Relaxed crystal structures

ZnAl2S4 (R3m), relaxed in r2SCAN:
{"group": "R3m", "cell": {"a": 3.662, "c": 35.652}, "sites": [["Zn", "3a", 0, 0, 0.3971], ["Al", "3a", 0, 0, 0.1678], ["Al", "3a", 0, 0, 0.9367], ["S", "3a", 0, 0, 0.0441], ["S", "3a", 0, 0, 0.4696], ["S", "3a", 0, 0, 0.8739], ["S", "3a", 0, 0, 0.2943]]}

CdAl2Se4 (R-3m), relaxed in r2SCAN:
{"group": "R-3m", "cell": {"a": 3.941, "c": 39.862}, "sites": [["Cd", "3a", 0, 0, 0], ["Al", "6c", 0, 0, 0.2373], ["Se", "6c", 0, 0, 0.2948], ["Se", "6c", 0, 0, 0.1218]]}

CdAl2Se4 (Pmm2), relaxed in r2SCAN:
{"group": "Pmm2", "cell": {"a": 3.898, "b": 7.818, "c": 6.024}, "sites": [["Cd", "1a", 0, 0, 0], ["Al", "2h", 0.5, 0.2719, 0.518], ["Se", "1c", 0.5, 0, 0.304], ["Se", "2g", 0, 0.2753, 0.7577], ["Se", "1d", 0.5, 0.5, 0.2675]]}

ZnAl2Se4 (Pm), relaxed in r2SCAN:
{"group": "Pm", "cell": {"a": 6.873, "b": 3.844, "c": 6.441, "beta": 89.75}, "sites": [["Zn", "1a", 0.33, 0, 0.495], ["Al", "1b", 0.5263, 0.5, 0.9575], ["Al", "1b", 0.8466, 0.5, 0.5063], ["Se", "1a", 0.0033, 0, 0.3464], ["Se", "1b", 0.5171, 0.5, 0.3488], ["Se", "1a", 0.3267, 0, 0.8736], ["Se", "1b", 0.8496, 0.5, 0.8653]]}
